Relaxed structures: In0.4375Ga0.5625As/In0.375Al0.625As0.5Sb0.5 on In0.5Al0.5As(001)

Each layer is strained to the substrate's lattice, and an alloy is one quasirandom cell.

Bulk In0.4375Ga0.5625As, strained in its (001) plane (16 As, 9 Ga and 7 In atoms), relaxed in r2SCAN+rVV10:
32
Lattice="8.3099 0 0 0 8.3099 0 0 0 11.6107" pbc="T T T"
Ga 4.192 4.186 0.789
In 8.273 4.193 0.772
Ga 4.195 8.271 0.797
In 8.276 8.27 0.773
As 2.179 4.26 2.177
As 2.169 8.203 2.202
As 6.146 -0.001 2.313
As 6.128 4.153 2.289
Ga 2.131 6.216 3.642
In 2.125 2.092 3.653
Ga 6.178 2.093 3.67
Ga 6.184 6.216 3.656
As 0.002 6.147 4.946
As 8.203 2.172 5.054
As 4.157 6.231 5.077
As 4.257 2.074 5.186
Ga 4.183 4.188 6.48
Ga 8.269 4.196 6.46
Ga 4.192 8.273 6.488
In 8.274 8.279 6.48
As 2.081 4.156 7.78
As 2.186 0.003 7.869
As 6.214 4.262 7.896
As 6.123 8.209 7.984
In 2.144 2.102 9.408
In 6.174 2.1 9.413
In 2.135 6.211 9.402
Ga 6.176 6.216 9.406
As 8.205 6.232 10.763
As 0.006 2.077 10.882
As 4.263 6.217 10.971
As 4.159 2.084 11.091

Bulk In0.375Al0.625As0.5Sb0.5, strained in its (001) plane (10 Al, 8 As, 6 In and 8 Sb atoms), relaxed in r2SCAN+rVV10:
32
Lattice="8.3099 0 0 0 8.3099 0 0 0 12.4438" pbc="T T T"
In 4.214 4.158 0.591
Al 8.218 4.29 0.699
Al 4.158 8.273 0.708
In 0.034 8.212 0.825
As 6.283 4.211 2.169
As 6.102 8.278 2.171
Sb 2.02 4.271 2.293
As 2.247 8.17 2.26
In 6.197 2.087 3.676
In 2.111 1.953 3.803
In 6.132 6.248 3.809
Al 2.229 6.357 3.912
Sb 0.067 6.358 5.413
Sb 8.258 1.935 5.484
As 4.113 6.286 5.497
Sb 4.2 2.081 5.587
Al 4.149 4.317 6.957
In 0.022 4.162 7.072
Al 4.243 8.197 7.069
Al 8.169 8.276 7.184
As 6.18 8.244 8.627
Sb 2.077 8.271 8.609
Sb 2.22 4.191 8.718
Sb 6.108 4.185 8.694
Al 6.107 1.932 10.095
Al 2.213 2.04 10.202
Al 6.209 6.34 10.206
Al 2.075 6.264 10.307
As 4.184 1.916 11.641
Sb 8.29 2.133 11.614
As 8.269 6.193 11.598
As 4.171 6.369 11.611

A superlattice of the two layers (13 Al, 36 As, 14 Ga, 21 In and 12 Sb atoms), relaxed in r2SCAN:
96
Lattice="8.3099 0 0 0 8.3099 0 0 0 36.0814" pbc="T T T"
Ga 4.15 4.282 0.74
In 8.301 4.212 0.793
Ga 4.175 8.215 0.781
In 8.272 8.258 0.878
As 6.107 4.202 2.244
As 2.19 4.273 2.206
As 2.187 8.212 2.246
As 6.105 8.287 2.33
Ga 6.151 2.118 3.633
In 2.138 2.104 3.676
Ga 2.13 6.224 3.671
Ga 6.175 6.214 3.678
As 8.185 2.183 5.026
As 8.306 6.154 4.958
As 4.155 6.231 5.098
As 4.268 2.084 5.195
Ga 4.181 4.19 6.489
Ga 8.262 4.196 6.453
Ga 4.195 8.279 6.492
In 8.269 8.296 6.476
As 2.076 4.154 7.77
As 2.183 0.009 7.865
As 6.212 4.261 7.892
As 6.124 8.213 7.986
In 2.149 2.11 9.402
In 6.174 2.106 9.408
In 2.139 6.206 9.392
Ga 6.175 6.211 9.395
As 8.205 6.211 10.741
As 0.008 2.092 10.862
As 4.266 6.207 10.965
As 4.161 2.088 11.083
In 8.279 8.267 12.322
Ga 4.202 4.179 12.408
In 8.266 4.191 12.384
Ga 4.198 8.27 12.387
As 2.176 4.26 13.782
As 2.152 8.195 13.757
As 6.17 -0.001 13.871
As 6.135 4.138 13.925
In 2.092 2.069 15.217
Ga 2.118 6.232 15.221
Ga 6.197 6.244 15.234
Ga 6.2 2.045 15.288
As 0 6.153 16.55
As 4.155 6.322 16.617
As 4.222 1.955 16.727
As 8.226 2.141 16.702
In 4.194 4.172 18.097
Al 8.234 4.202 18.056
Al 4.164 8.258 18.125
In 0.017 8.242 18.153
As 6.323 4.207 19.568
As 2.219 8.171 19.624
As 6.12 8.26 19.56
Sb 1.973 4.249 19.725
In 6.204 2.077 21.054
In 2.112 1.924 21.207
In 6.168 6.24 21.203
Al 2.205 6.365 21.287
Sb 0.079 6.359 22.822
Sb 8.253 1.921 22.871
As 4.113 6.285 22.851
Sb 4.211 2.077 22.968
Al 4.15 4.322 24.322
Al 4.246 8.189 24.434
In 0.031 4.147 24.451
Al 8.168 8.278 24.573
As 6.177 8.243 25.992
Sb 2.082 8.272 25.974
Sb 2.229 4.192 26.09
Sb 6.109 4.188 26.058
Al 6.112 1.931 27.45
Al 2.216 2.037 27.562
Al 6.214 6.345 27.565
Al 2.076 6.269 27.669
As 4.191 1.907 28.983
Sb 8.293 2.134 28.972
As 8.27 6.201 28.96
As 4.178 6.383 28.955
In 4.229 4.157 30.34
Al 8.213 4.295 30.495
Al 4.163 8.279 30.503
In 0.04 8.217 30.636
As 6.265 4.214 31.949
Sb 2.05 4.284 32.032
As 6.099 8.288 31.972
As 2.263 8.175 32.063
In 6.175 2.1 33.474
In 2.134 1.99 33.562
In 6.082 6.248 33.593
Al 2.278 6.331 33.685
Sb 0.078 6.281 35.077
Sb 8.281 2.041 35.217
As 4.112 6.258 35.334
Sb 4.179 2.087 35.398
